Relaxed structures: NiTc on amorphous Al2O3

The learned potential PET-MAD made the oxide and the electrode by melting and quenching. DFT then relaxed the atoms toward forces of 0.1 eV/Å.

A periodic stack of oxide and electrode (Al58Ni48O87Tc48), relaxed in r2SCAN:
241
Lattice="10.5 0 0 0 10.5 0 0 0 27.1862" pbc="T T T"
O 8.325 0.351 0.235
Al 5.041 5.153 0.46
O 5.567 3.388 0.596
Al 7.74 7.077 0.591
O 5.992 6.562 0.715
O 8.374 2.767 0.752
O 4.728 0.767 1.046
O 3.338 5.275 0.995
O 3.842 8.556 1.135
O 0.76 6.455 1.274
Al 2.185 7.672 1.28
Al 3.055 10.223 1.262
Al 0.896 2.121 1.478
O 7.084 8.577 1.555
Al 7.013 3.215 1.744
Al 8.64 0.957 1.859
O 1.764 3.523 1.929
Al 5.407 8.058 1.934
O 2.328 1.159 2.03
O 1.53 9.228 1.97
O 8.548 6.773 2.248
Al 2.297 5.13 2.527
O 9.258 9.881 2.514
O 7.073 1.555 2.553
O 10.078 1.811 2.609
Al 5.5 0.784 2.657
Al 10.211 6.36 2.712
O 6.75 4.534 2.783
O 2.67 6.894 2.878
Al 8.29 8.465 2.876
O 5.408 9.611 3.14
Al 2.907 2.506 3.176
Al 0.34 9.415 3.319
O 5.285 7.006 3.432
O 3.441 4.2 3.603
O 0.691 5.198 3.617
O 4.512 1.781 3.726
O 10.076 7.833 3.783
Al 6.523 5.789 3.949
Al 0.036 1.74 4.33
Al 3.502 7.383 4.388
O 1.74 2.171 4.474
O 7.674 8.492 4.578
O 0.058 0.004 4.694
Al 6.067 9.26 4.776
O 2.13 8.555 5.045
O 7.965 5.933 5.09
Al 3.986 4.592 5.23
Al 1.149 5.213 5.333
O 6.344 0.434 5.367
O 9.261 2.368 5.368
O 5.611 5.184 5.417
O 2.846 5.95 5.421
Al 9.097 7.373 5.387
Al 5.011 1.747 5.524
O 4.611 8.512 5.472
Al 7.729 1.523 5.949
O 6.564 2.829 5.962
O 0.151 6.471 5.95
O 3.55 0.681 6.111
O 3.853 3.082 6.112
Al 3.29 9.465 6.171
Al 2.26 2.098 6.25
Al 7.237 4.567 6.3
O 1.108 3.783 6.36
Al 1.135 7.862 6.466
O 10.001 8.694 6.481
Al 10.137 10.476 6.511
O 0.779 1.282 6.85
O 8.612 0.592 7.12
Al 10.07 3.054 7.112
O 8.73 4.276 7.18
O 2.406 8.641 7.495
Ni 5.363 5.315 7.562
Ni 4.17 3.204 8.342
Ni 1.846 3.686 8.408
Ni 9.922 7.834 8.371
Ni 9.203 1.426 8.937
Tc 5.855 7.034 9.015
Tc 3.58 7.747 9.032
Tc 8.567 5.253 9.141
Ni 0.608 5.701 9.247
Ni 1.511 9.232 9.312
Ni 5.492 9.515 9.353
Ni 7.748 8.366 9.517
Tc 3.245 5.408 9.554
Ni 3.667 0.523 9.662
Ni 9.686 9.749 9.784
Tc 0.04 3.361 9.886
Tc 5.69 4.63 9.909
Tc 1.175 1.071 9.953
Tc 7.317 0.36 10.163
Tc 5.572 2.127 10.248
Tc 8.08 3.233 10.312
Tc 3.018 2.884 10.46
Tc 9.71 7.334 10.577
Ni 1.691 7.175 10.666
Tc 7.319 6.348 11.205
Ni 4.723 6.809 11.189
Tc 3.349 8.977 11.246
Ni 9.684 5.084 11.401
Tc 9.727 0.941 11.527
Ni 1.631 4.852 11.464
Tc 6.254 8.713 11.496
Tc 0.893 9.401 11.815
Tc 2.749 0.893 11.985
Ni 0.896 2.683 12.081
Tc 4.084 4.623 12.126
Tc 8.646 9.219 12.068
Ni 6.595 3.802 12.218
Tc 7.047 1.293 12.342
Ni 4.698 2.244 12.548
Ni 9.018 2.989 12.687
Tc 2.697 6.732 12.825
Ni 0.223 6.97 12.885
Ni 4.839 10.415 12.873
Ni 8.35 5.215 13.313
Tc 5.927 6.023 13.302
Ni 4.739 8.126 13.364
Ni 0.271 4.605 13.514
Tc 0.941 0.775 13.754
Tc 2.483 3.475 13.768
Ni 6.836 9.639 13.81
Tc 8.12 7.536 13.921
Tc 2.579 9.196 13.944
Tc 8.824 0.74 14.117
Ni 3.396 1.209 14.373
Tc 5.207 3.728 14.445
Tc 10.228 8.994 14.373
Ni 7.739 3.32 14.604
Tc 6.144 1.384 14.834
Tc 3.698 5.841 14.829
Ni 10.204 2.751 14.959
Tc 9.704 6.176 15.225
Ni 6.106 7.68 15.23
Ni 6.981 5.408 15.391
Tc 1.49 7.192 15.414
Tc 4.932 9.889 15.476
Tc 1.397 4.589 15.817
Ni 1.862 2.071 16.07
Tc 7.885 9.587 16.135
Ni 3.799 7.903 16.169
Tc 2.12 10.005 16.163
Tc 10.372 0.489 16.313
Ni 8.218 1.803 16.366
Ni 3.716 3.83 16.354
Ni 4.133 1.44 16.55
Tc 6.146 3.25 16.828
Tc 8.831 4.29 16.75
Ni 5.337 6.176 16.895
Tc 7.89 7.131 16.953
Tc 10.088 8.349 16.963
Ni 2.756 5.965 17.358
Ni 5.896 8.619 17.443
Tc 6.322 0.621 17.45
Tc 10.46 2.752 17.592
Tc 0.109 5.927 17.658
Ni 1.975 8.197 17.801
Ni 3.918 9.851 17.835
Tc 2.062 3.691 18.108
Ni 7.049 5.024 18.188
Tc 9.118 0.456 18.267
Ni 2.299 1.149 18.285
Ni 4.319 2.544 18.481
Ni 4.579 4.82 18.516
Ni 7.854 2.587 18.607
Ni 4.118 7.445 18.558
Ni 7.995 8.856 18.713
Ni 6.307 7.013 19.16
O 9.87 6.154 19.587
Al 10.079 7.924 19.683
O 10.261 0.538 20.166
O 2.655 0.673 20.191
O 7.904 2.119 20.576
O 1.099 8.453 20.605
O 8.696 8.54 20.644
Al 1.241 10.236 20.624
Al 3.676 2.027 20.793
Al 9.359 5.065 20.822
Al 9.564 1.893 20.997
O 7.6 4.747 21.003
O 5.115 3.176 21.135
O 10.296 3.532 21.079
O 6.254 7.475 21.278
Al 6.829 3.197 21.4
O 2.729 3.41 21.529
O 0.992 5.942 21.58
Al 2.107 7.342 21.748
Al 1.259 4.226 21.824
O 3.508 6.074 21.93
O 3.577 8.527 21.93
Al 7.474 8.741 21.872
Al 4.21 4.434 22.054
Al 7.333 6.143 22.217
O 1.525 0.006 22.413
O 9.12 5.926 22.403
Al 4.796 7.219 22.377
O 4.132 1.103 22.511
O 7.12 10.246 22.568
O 5.798 5.356 22.69
Al 3.256 10.078 22.682
O 9.558 1.329 22.757
O 6.756 2.425 23.122
Al 0.148 6.194 23.303
O 7.519 7.663 23.347
Al 7.874 1.041 23.366
O 0.829 4.485 23.507
O 1.32 7.601 23.486
Al 0.48 0.715 23.627
Al 5.038 2.146 23.666
O 4.361 3.768 23.766
O 5.009 7.123 24.215
O 3.264 9.5 24.373
Al 5.246 5.279 24.476
O 1.145 2.074 24.595
Al 6.642 7.635 24.896
Al 1.698 8.62 24.929
Al 0.443 3.676 24.964
O 9.972 6.145 24.964
O 0.754 10.16 25.039
O 8.205 0.782 25.098
O 6.925 5.639 25.169
O 4.925 1.378 25.344
O 9.219 3.466 25.424
Al 8.576 5.184 25.574
O 5.939 9.378 25.591
Al 4.364 10.143 25.576
Al 1.621 1.099 26.036
O 4.341 4.977 26.003
O 7.889 8.1 26.204
Al 7.595 9.875 26.181
O 1.168 4.689 26.263
O 1.547 7.653 26.449
Al 8.923 1.897 26.486
O 2.912 2.59 26.679
Al 2.799 4.357 26.735
Al 0.276 6.285 26.655
O 2.888 10.47 26.659
Al 4.576 2.072 27.012
O 0.264 1.657 27.073
O 8.972 5.864 27.149

A periodic stack of oxide and electrode (Al58Ni48O87Tc48), relaxed in r2SCAN:
241
Lattice="10.5 0 0 0 10.5 0 0 0 26.8046" pbc="T T T"
Al 9.831 3.164 0.37
O 1.773 5.798 0.488
O 6.802 5.744 0.555
Al 0.126 6.208 0.634
O 8.973 1.727 1.099
O 1.121 3.029 1.068
O 3.93 4.38 1.147
O 4.256 1.394 1.167
O 6.38 3.208 1.262
O 9.76 4.769 1.299
O 2.661 9.392 1.28
Al 7.175 1.579 1.353
Al 9.806 0.208 1.529
O 6.473 10.454 1.539
Al 7.121 8.811 1.725
Al 4.73 10.126 1.708
O 0.19 7.595 1.801
Al 4.755 2.994 1.904
Al 2.661 5.355 1.903
O 5.317 8.397 2.045
O 0.779 0.827 2.213
Al 1.771 8.193 2.301
O 8.829 9.457 2.338
Al 6.82 5.786 2.351
O 7.691 7.303 2.574
O 2.947 6.969 2.683
Al 1.194 2.703 2.825
Al 2.272 0.204 2.967
Al 9.441 4.575 3.041
Al 9.334 7.768 3.061
O 7.346 1.741 3.191
O 7.716 4.497 3.177
O 1.996 4.433 3.288
O 5.346 5.847 3.32
Al 4.56 7.417 3.334
O 4.008 10.37 3.305
O 5.13 3.202 3.596
O 10.209 3.141 3.733
O 9.826 6.091 3.715
O 1.448 9.28 3.694
O 2.283 1.748 3.856
Al 6.939 3.232 4.191
Al 7.809 0.812 4.628
Al 4.706 4.554 4.716
O 9.615 0.527 4.824
O 9.697 8.226 4.771
O 4.654 8.302 4.89
Al 4.764 10.1 4.905
Al 0.196 9.619 4.991
Al 2.161 4.905 5.088
O 6.415 10.473 5.111
O 3.615 5.959 5.226
Al 9.906 2.265 5.332
O 8.128 2.468 5.417
Al 9.849 6.544 5.445
O 3.321 3.596 5.524
O 6.245 4.328 5.53
Al 2.652 1.98 5.594
O 3.472 0.383 5.939
O 0.805 5.635 5.877
O 0.984 2.451 6.133
O 8.365 6.077 6.187
Al 4.27 7.233 6.293
O 0.98 9.693 6.511
Al 6.944 5.323 6.85
O 5.634 6.538 7.171
O 3.162 8.193 7.226
Al 2.586 9.889 7.269
Ni 0.635 5.748 7.863
Ni 8.882 6.82 7.944
Ni 0.189 8.463 7.895
Ni 6.861 3.011 7.951
Ni 10.12 0.58 8.278
Tc 1.282 3.015 8.251
Ni 9.226 2.951 8.51
Ni 5.3 5.048 8.762
Ni 5.572 1.044 8.851
Ni 6.658 7.348 8.901
Ni 4.049 2.983 8.963
Tc 2.217 7.404 9.023
Ni 8.647 9 9.006
Tc 2.271 1.079 9.236
Ni 7.962 4.874 9.232
Tc 2.612 4.989 9.235
Tc 7.997 1.096 9.555
Tc 10.171 7.015 9.898
Tc 10.394 4.573 9.976
Tc 4.392 7.18 9.999
Tc 0.609 9.697 10.037
Tc 6.47 9.587 10.133
Tc 3.912 9.863 10.124
Tc 6.29 3.075 10.194
Ni 0.096 1.785 10.288
Ni 6.338 5.814 10.776
Tc 2.284 3.195 10.927
Ni 7.949 7.574 10.901
Tc 4.446 1.582 11.11
Ni 8.668 3.066 11.186
Ni 4.382 4.421 11.246
Ni 9.008 9.927 11.175
Ni 1.479 6.028 11.366
Tc 2.217 8.45 11.357
Ni 1.946 0.731 11.669
Tc 7.29 1.175 11.952
Tc 8.847 5.412 11.977
Tc 5.388 8.758 12.197
Tc 3.889 6.612 12.292
Ni 10.05 7.715 12.329
Tc 0.382 3.328 12.422
Tc 6.61 4.057 12.513
Tc 9.774 1.172 12.806
Ni 2.554 4.694 13.045
Tc 7.82 9.095 13.009
Ni 0.638 9.703 12.954
Tc 6.535 6.556 13.134
Tc 3.532 2.432 13.243
Ni 5.412 0.698 13.287
Tc 3.306 9.896 13.291
Tc 0.12 5.493 13.727
Tc 1.818 7.388 13.69
Ni 8.478 3.122 13.82
Ni 1.613 1.186 14.078
Tc 4.735 5.079 14.29
Tc 8.676 6.999 14.358
Ni 4.239 7.697 14.411
Tc 5.795 2.75 14.544
Tc 7.967 0.584 14.571
Ni 5.848 9.396 14.618
Ni 1.328 3.473 14.696
Tc 9.699 9.246 15.04
Ni 7.107 4.896 15.208
Ni 2.47 5.565 15.309
Tc 1.714 9.44 15.263
Tc 3.922 0.763 15.42
Tc 10.104 1.787 15.462
Ni 6.215 7.129 15.552
Ni 3.507 3.32 15.763
Tc 9.592 4.5 15.85
Ni 0.448 6.982 15.924
Ni 6.262 0.768 16.255
Ni 7.893 2.756 16.277
Ni 3.037 7.707 16.338
Ni 7.492 8.974 16.259
Tc 1.88 1.539 16.605
Tc 4.708 5.656 16.781
Tc 8.445 6.696 16.807
Ni 4.975 9.171 16.831
Tc 5.607 3.385 16.981
Tc 1.261 3.909 17.078
Ni 0.306 10.172 17.211
Tc 8.591 0.478 17.283
Tc 2.751 9.837 17.525
Ni 2.357 5.945 17.673
Ni 4.585 1.032 17.886
Tc 7.429 4.708 17.921
Ni 6.378 7.381 17.943
Ni 1.144 8.009 17.93
Tc 9.786 2.868 18.011
Ni 10.34 5.68 17.991
Ni 3.338 3.169 18.129
Tc 9.178 8.455 18.199
Ni 6.989 1.938 18.382
Tc 6.654 9.991 18.364
Ni 3.779 7.817 18.577
O 2.513 3.412 19.83
Al 2.557 5.216 19.841
O 7.039 4.925 19.978
O 10.233 3.038 20.164
Al 8.632 4.08 20.236
O 9.208 7.855 20.266
O 3.723 8.696 20.363
O 6.517 9.727 20.49
O 1.521 6.572 20.715
Al 7.493 8.21 20.676
Al 7.006 1.044 20.779
O 7.909 2.575 20.945
Al 1.525 2.595 21
O 3.971 5.314 20.959
Al 5.722 5.573 20.951
O 0.563 0.991 21.109
Al 4.816 9.854 21.13
Al 10.312 6.848 21.231
O 6.068 7.267 21.2
O 5.32 1.145 21.376
Al 9.479 1.749 21.412
O 9.528 5.243 21.369
Al 2.687 7.763 21.453
O 8.417 0.359 21.897
O 1.527 8.919 22.138
O 2.65 1.548 22.152
O 1.657 4.15 22.202
Al 1.538 0.188 22.3
O 7.817 8.245 22.483
Al 10.47 4.391 22.635
Al 4.298 1.743 22.691
Al 3.232 4.931 22.743
O 6.184 5.39 22.728
O 9.924 2.726 22.84
O 3.227 6.837 22.846
O 4.182 9.822 22.766
O 4.429 3.502 22.921
O 10.474 7.036 23.098
Al 6.529 7.136 23.096
Al 8.311 9.744 23.282
Al 5.94 3.971 23.713
O 7.28 2.859 23.832
Al 0.773 8.581 23.775
O 0.742 10.443 23.859
O 9.687 4.773 24.165
O 6.837 10.102 24.172
O 5.026 1.286 24.279
O 5.298 7.908 24.277
Al 5.091 9.755 24.261
Al 9.062 3.01 24.436
Al 9.279 6.457 24.403
O 9.424 8.852 24.422
O 3.132 5.224 24.578
O 7.499 6.636 24.642
Al 3.575 7.021 24.62
O 8.836 1.103 24.698
Al 7.017 1.299 24.694
O 2.187 8.315 25.055
Al 10.47 0.637 25.316
O 5.633 4.25 25.442
O 0.189 2.509 25.626
O 3.413 2.831 25.926
O 4.296 10.07 25.946
Al 6.304 6.978 26.039
O 1.712 0.599 26.131
Al 4.64 1.452 26.094
O 8.458 3.607 26.106
Al 3.961 4.704 26.072
O 9.803 6.964 26.078
Al 9.001 8.588 26.125
O 4.52 6.553 26.161
O 6.444 1.527 26.333
Al 2.606 9.602 26.275
Al 1.824 2.329 26.412
Al 6.896 4.114 26.658
O 9.93 9.981 26.698
O 7.36 8.346 26.765

A periodic stack of oxide and electrode (Al58Ni48O87Tc48), relaxed in r2SCAN:
241
Lattice="10.5 0 0 0 10.5 0 0 0 27.3883" pbc="T T T"
O 6.412 3.635 0.301
Al 3.059 5.973 0.269
O 9.196 4.613 0.365
Al 0.53 0.589 0.522
O 6.623 6.119 0.498
Al 5.95 1.952 0.642
O 4.182 1.508 0.694
O 3.106 4.278 0.655
Al 3.732 10.257 0.847
O 1.91 9.944 0.895
Al 2.862 2.668 0.987
O 1.226 6.205 1.099
Al 1.303 8.03 1.14
Al 5.869 7.676 1.213
Al 7.606 4.823 1.262
O 9.953 8.308 1.419
O 4.228 6.816 1.543
Al 10.305 5.358 1.553
O 5.147 9.528 1.659
O 10.349 1.27 2
O 6.345 1.523 2.311
O 8.866 6.15 2.334
O 8.233 9.854 2.611
O 2.443 2.46 2.707
O 6.785 7.748 2.694
O 0.366 4.216 2.752
O 2.063 8.045 2.803
Al 8.624 8.059 2.82
Al 6.47 10.251 2.773
O 7.446 4.138 2.869
Al 0.68 2.504 3.001
Al 3.405 6.822 3.142
Al 9.395 0.52 3.454
Al 6.745 2.716 3.724
O 2.79 5.239 3.654
Al 8.178 5.544 3.942
Al 3.175 3.528 4.008
O 8.039 1.483 4.191
O 4.836 2.921 4.314
Al 1.181 8.524 4.264
O 10.249 9.587 4.342
O 0.106 1.634 4.379
Al 0.925 5.108 4.36
O 6.079 9.673 4.367
O 8.474 7.412 4.52
O 4.367 7.519 4.481
Al 6.241 7.743 4.466
O 6.493 5.901 4.646
O 9.624 4.949 4.821
O 1.047 6.856 4.927
O 1.638 3.565 5.091
O 7.249 3.441 5.433
O 2.252 9.327 5.386
Al 0.666 2.239 5.94
Al 3.587 8.233 5.912
Al 8.011 1.835 5.988
Al 4.849 2.464 6.13
Al 6.45 4.878 6.07
Al 6.093 9.968 6.146
O 6.7 8.219 6.24
Al 10.08 9.93 6.203
O 6.198 1.283 6.32
O 3.249 1.747 6.348
Al 8.313 7.493 6.39
O 8.501 0.139 6.502
O 9.558 2.801 6.576
Al 9.395 4.57 6.555
O 4.395 9.647 6.576
O 0.848 0.608 6.697
O 5.028 4.145 6.727
O 10 8.199 6.681
Al 2.744 0.089 6.771
O 7.956 5.694 6.789
Al 0.968 7.02 6.804
O 0.294 5.444 7.132
O 2.697 7.293 7.08
Ni 7.733 10.298 8.382
Ni 3.024 2.192 8.543
Ni 4.548 4.012 8.591
Ni 2.528 8.69 8.614
Ni 1.172 0.48 8.816
Ni 7.786 5.473 8.816
Ni 5.471 1.632 8.962
Ni 2.411 5.039 8.976
Ni 10.453 5.605 9.068
Ni 0.185 8.235 9.07
Ni 8.355 7.786 9.382
Ni 0.894 3.097 9.578
Tc 3.797 10.425 9.665
Ni 7.705 1.663 9.913
Ni 6.137 7.529 9.985
Ni 6.3 3.793 10.08
Tc 8.986 3.829 10.218
Tc 6.214 9.96 10.199
Tc 9.315 9.971 10.179
Ni 4.538 5.838 10.296
Tc 2.065 7.039 10.385
Tc 3.382 3.709 10.707
Tc 1.401 9.575 10.769
Tc 2.369 1.543 10.862
Tc 10.014 1.632 11.079
Tc 7.613 5.83 11.137
Tc 4.003 8.266 11.138
Tc 1.039 4.905 11.17
Tc 9.944 7.014 11.17
Tc 5.394 1.654 11.408
Ni 7.72 8.442 11.73
Ni 7.761 0.451 12.041
Tc 7.491 2.996 12.118
Ni 5.602 6.829 12.191
Ni 5.12 4.148 12.42
Ni 3.164 5.829 12.379
Tc 10.003 9.485 12.544
Ni 3.362 10.261 12.479
Ni 9.49 4.509 12.565
Ni 5.778 9.644 12.673
Ni 1.139 3.182 12.819
Tc 1.625 7.893 12.821
Ni 1.181 0.788 12.896
Tc 3.538 2.212 13.151
Tc 8.911 6.883 13.386
Tc 9.503 1.981 13.548
Tc 7.128 5.179 13.575
Ni 6.105 1.269 13.809
Tc 0.76 5.661 13.799
Tc 4.147 8.253 13.981
Ni 6.651 7.714 14.076
Tc 8.078 9.627 14.136
Tc 2.862 4.287 14.423
Tc 4.763 5.865 14.367
Ni 7.503 3.032 14.621
Tc 2.004 9.697 14.586
Ni 10.33 8.173 14.729
Ni 5.147 3.27 14.947
Ni 1.527 2.092 14.958
Tc 10.207 0.19 15.245
Tc 3.942 0.862 15.206
Tc 9.209 4.601 15.279
Tc 2.27 7.088 15.336
Tc 5.827 9.724 15.369
Ni 7.907 1.012 15.669
Ni 8.145 7.019 15.836
Ni 6.666 5.101 15.918
Tc 10 2.567 16.44
Tc 1.473 4.411 16.441
Ni 10.434 6.471 16.396
Tc 5.745 7.423 16.506
Ni 5.831 1.506 16.619
Ni 0.808 8.81 16.708
Tc 3.983 5.51 16.798
Tc 3.448 9.07 16.755
Tc 8.578 9.186 16.784
Tc 1.863 0.65 16.903
Tc 3.72 2.876 17.051
Ni 7.5 3.152 17.056
Tc 8.536 5.286 17.776
Tc 2.008 6.897 17.842
Ni 6.155 9.645 17.787
Ni 10.098 0.329 17.912
Ni 4.09 0.659 18.045
Ni 7.769 1.062 18.075
Tc 5.863 4.705 18.224
Tc 1.37 2.496 18.32
Tc 7.307 7.23 18.445
Tc 9.936 7.707 18.444
Ni 0.267 5.18 18.546
Ni 4.377 7.469 18.518
Tc 9.363 2.971 18.704
Ni 2.763 4.642 18.793
Ni 1.499 9.379 18.771
Tc 5.731 2.507 18.855
Ni 8.351 9.573 19.18
O 0.465 2.399 20.325
O 4.03 8.335 20.301
Al 1.144 6.461 20.476
O 6.949 7.238 20.51
O 1.395 10.081 20.56
Al 0.023 0.686 20.728
Al 6.311 4.586 20.777
O 2.209 4.953 20.831
O 9.246 9.938 20.833
O 6.036 2.794 20.962
Al 5.296 7.46 21.108
Al 2.639 9.021 21.142
O 9.905 7.03 21.181
O 4.943 5.665 21.372
Al 1.194 3.555 21.46
Al 8.187 6.67 21.606
O 2.011 7.447 21.793
Al 9.703 8.664 21.903
Al 3.661 4.545 21.99
O 2.692 2.96 22.178
O 7.5 5.145 22.181
O 7.195 0.451 22.381
O 5.519 8.647 22.419
Al 6.089 1.946 22.547
O 10.344 1.049 22.594
O 0.217 4.399 22.587
O 2.791 9.929 22.704
O 8.207 8.089 22.754
O 4.878 3.54 23.139
Al 8.638 1.168 23.197
Al 7.032 9.369 23.221
O 4.735 0.973 23.329
O 0.17 9.072 23.266
O 7.603 2.656 23.412
O 3.285 5.485 23.508
Al 2.464 7.019 23.453
Al 4.43 9.607 23.483
Al 1.246 0.013 23.58
Al 3.491 2.222 23.584
Al 7.533 4.372 23.819
Al 0.186 5.096 24.121
O 0.92 6.713 24.322
O 1.943 1.467 24.352
O 3.507 8.16 24.353
O 8.454 0.06 24.57
Al 4.391 4.629 24.644
O 5.941 9.486 24.644
O 8.981 4.917 24.724
Al 0.144 8.269 24.851
O 6.23 4.753 25.009
O 3.46 3.187 25.186
O 1.375 9.524 25.307
O 0.728 4.074 25.526
Al 1.828 2.684 25.639
Al 2.866 8.764 25.87
O 9.502 7.859 26.025
Al 8.416 0.856 26.119
O 9.099 2.376 26.066
Al 9.537 3.978 26.152
O 4.254 5.655 26.235
Al 5.995 9.748 26.344
O 4.204 9.688 26.608
Al 5.836 5.061 26.723
O 6.711 0.839 26.822
O 2.425 7.631 27.093
O 9.531 10.42 27.165
O 1.551 1.975 27.279
O 7.036 8.675 27.362
Al 8.911 8.732 27.359

A periodic stack of oxide and electrode (Al58Ni48O87Tc48), relaxed in r2SCAN:
241
Lattice="10.5 0 0 0 10.5 0 0 0 26.9126" pbc="T T T"
O 4.374 1.953 0.109
O 6.5 3.671 0.096
O 9.949 7.085 0.28
Al 4.813 3.663 0.393
O 5.528 9.861 0.62
O 0.052 1.338 0.747
Al 5.481 8.118 0.659
Al 2.065 5.058 0.843
Al 0.225 3.114 0.938
O 7.301 7.81 0.85
O 3.609 8.082 1.077
Al 5.341 0.909 1.275
O 0.353 9.215 1.411
Al 7.473 3.328 1.473
O 1.873 3.396 1.605
O 9.227 3.606 1.782
O 6.971 1.583 1.897
O 1.345 6.199 2.019
Al 0.046 7.485 2.053
Al 0.418 0.311 2.188
O 4.461 3.825 2.154
O 5.5 6.904 2.354
O 7.127 4.676 2.578
O 4.321 1.201 2.707
Al 3.055 2.612 2.694
O 8.997 6.674 2.691
Al 7.356 7.475 2.656
Al 3.822 7.571 2.772
O 1.894 0.865 2.893
Al 5.436 5.093 2.914
Al 7.735 0.444 3.037
O 7.203 9.258 3.106
O 9.494 0.465 3.179
Al 9.025 4.906 3.208
Al 3.296 0.115 3.664
O 3.27 6.184 3.7
O 0.248 4.64 3.876
Al 1.452 6.006 3.885
O 0.653 7.668 3.926
O 3.808 8.928 3.926
O 2.661 3.216 4.324
O 5.355 5.037 4.642
O 7.069 7.229 4.551
O 7.607 0.726 4.813
O 8.273 4.709 4.853
Al 7.256 8.966 4.908
Al 9.512 0.544 5.018
O 9.924 2.307 5.169
Al 0.915 3.493 5.208
O 3.272 0.726 5.282
Al 6.862 5.681 5.348
O 8.934 9.204 5.314
Al 0.047 8.509 5.386
Al 3.778 5.512 5.517
O 0.581 10.257 5.513
Al 3.546 2.462 5.736
O 1.921 5.491 5.656
Al 4.233 8.697 5.788
O 5.838 9.582 5.816
O 5.295 2.081 5.888
Al 8.909 3.523 6.015
Al 6.513 0.863 6.264
O 4.321 7.012 6.269
Al 1.975 0.317 6.469
O 1.774 2.285 6.458
O 10.373 4.326 6.618
O 2.736 9.174 6.574
O 7.53 2.671 6.665
O 4.031 3.999 6.656
O 0.045 7.376 6.734
O 6.607 5.099 6.947
Al 5.858 3.458 6.954
Al 0.831 5.789 7.106
Ni 7.841 1.764 8.344
Ni 3.859 6.967 8.297
Tc 1.394 2.586 8.444
Ni 2.23 9.049 8.37
Ni 7.077 9.816 8.473
Tc 10.056 8.136 8.651
Ni 6.175 5.274 8.769
Ni 4.522 9.404 8.806
Tc 3.986 3.158 8.927
Ni 5.496 1.02 9.031
Ni 2.275 4.884 8.994
Tc 9.652 10.435 9.061
Ni 1.579 6.995 9.44
Tc 2.401 0.799 9.47
Ni 8.399 6.377 9.517
Tc 10.448 4.805 9.616
Tc 6.043 7.618 9.589
Ni 8.167 3.933 9.724
Tc 9.995 2.339 9.965
Tc 6.002 3.053 10.276
Ni 1.074 9.282 10.316
Tc 7.699 0.755 10.396
Tc 4.295 5.229 10.377
Tc 8.119 8.707 10.486
Tc 3.693 7.815 10.551
Ni 2.27 3.15 10.913
Ni 10.19 7.31 10.896
Ni 4.17 1.547 11.013
Ni 6.735 5.368 11.045
Tc 5.52 9.87 11.142
Ni 0.776 0.908 11.455
Tc 1.365 5.433 11.46
Ni 9.123 5.368 11.727
Ni 3 10.009 11.682
Tc 5.934 7.433 12.033
Tc 7.801 3.433 12.249
Ni 10.011 9.486 12.208
Tc 1.643 7.771 12.302
Ni 8.974 1.305 12.361
Ni 6.328 1.527 12.377
Tc 0.027 3.397 12.388
Tc 4.704 3.659 12.483
Ni 3.68 6.179 12.52
Tc 7.401 9.687 12.847
Tc 8.609 7.48 12.853
Tc 2.403 1.757 12.985
Ni 2.4 4.264 13.345
Ni 6.893 5.509 13.415
Tc 4.511 0.49 13.504
Tc 4.304 8.47 13.599
Ni 0.198 5.672 13.735
Tc 1.878 9.88 13.856
Tc 10.164 0.474 14.308
Tc 6.285 3.271 14.356
Ni 6.585 7.687 14.398
Tc 0.013 8.198 14.358
Ni 7.652 1.167 14.493
Tc 8.761 3.986 14.51
Tc 2.369 6.923 14.604
Tc 0.611 3.04 14.715
Tc 4.402 5.295 14.703
Ni 3.725 2.603 14.862
Ni 8.63 6.381 15.07
Ni 8.426 9.235 15.138
Ni 6.095 9.825 15.256
Ni 1.68 1.084 15.682
Tc 3.848 0.008 15.998
Tc 2.273 4.383 15.976
Tc 6.468 5.677 16
Tc 4.588 7.817 16.039
Ni 5.811 1.563 16.07
Tc 1.904 8.884 16.168
Tc 9.27 2.2 16.375
Ni 4.917 3.76 16.593
Tc 10.331 4.96 16.584
Tc 9.765 7.589 16.8
Tc 10.228 10.188 16.809
Tc 7.111 8.023 16.886
Tc 7.772 0.237 17.045
Tc 7.396 3.586 17.044
Ni 1.657 6.612 17.05
Tc 3.373 2.142 17.301
Ni 3.895 5.844 17.262
Ni 0.953 2.49 17.441
Ni 2.052 0.154 17.908
Tc 5.531 9.969 17.875
Ni 8.17 5.896 17.993
Ni 3.286 8.309 18.09
Ni 5.721 2.195 18.313
Ni 1.716 4.563 18.311
Ni 5.872 5.049 18.337
Ni 0.869 8.552 18.419
Ni 9.607 3.776 18.478
Ni 5.452 7.35 18.452
Tc 8.651 8.866 18.558
Ni 10.402 6.264 18.79
Al 7.426 3.791 19.82
O 3.896 7.536 20.001
O 5.433 9.958 20.055
O 8.923 2.928 20.16
O 1.996 4.837 20.186
O 1.021 7.584 20.204
O 6.007 2.561 20.252
Al 2.462 6.516 20.258
Al 8.741 6.484 20.58
O 8.358 8.25 20.682
Al 6.28 0.835 20.765
O 0.931 2.074 20.871
Al 4.223 9.015 20.927
O 2.673 9.953 20.945
O 7.509 5.231 21.032
Al 1.068 9.152 20.997
O 10.261 10.329 21.022
Al 9.679 1.652 21.1
O 7.943 0.636 21.274
O 3.313 2.48 21.294
Al 1.851 3.523 21.263
Al 2.279 1.06 21.525
Al 8.754 9.631 21.667
Al 4.936 2.973 21.819
O 4.86 4.829 21.865
O 2.478 6.45 22.108
O 5.281 0.971 22.228
O 9.691 6.393 22.186
Al 6.616 4.917 22.543
O 6.647 3.118 22.59
O 4.428 8.353 22.595
O 0.888 8.585 22.7
Al 4.194 6.294 22.754
Al 0.874 6.836 22.772
O 9.666 2.244 22.906
O 1.574 0.645 23.102
O 1.605 3.61 23.054
O 6.009 6.359 23.422
O 9.036 9.641 23.427
Al 8.095 2.747 23.504
O 4.48 2.944 23.783
O 8.156 4.543 23.809
Al 9.093 5.99 23.832
Al 5.494 1.514 23.881
Al 0.802 2.066 23.907
Al 0.404 9.846 23.9
Al 3 3.768 24.185
Al 4.595 9.223 24.165
O 3.521 5.5 24.284
O 7.245 1.334 24.41
O 0.274 6.156 24.365
O 6.402 9.042 24.536
O 4.353 0.395 24.71
Al 7.9 10.159 24.709
Al 6.517 7.255 24.811
O 10.48 0.855 24.972
O 8.246 7.058 25.054
O 2.212 2.481 25.19
O 3.555 8.243 25.187
O 0.777 8.951 25.453
Al 3.721 6.426 25.791
Al 3.207 1.163 25.902
Al 0.446 6.194 26.096
O 5.437 6.92 26.164
O 8.783 9.712 26.196
O 2.057 6.742 26.481
Al 2.355 8.657 26.482
Al 0.178 10.393 26.477
Al 8.605 8.002 26.623
O 0.587 4.537 26.745
O 2.248 10.45 26.699
O 3.63 4.884 26.835
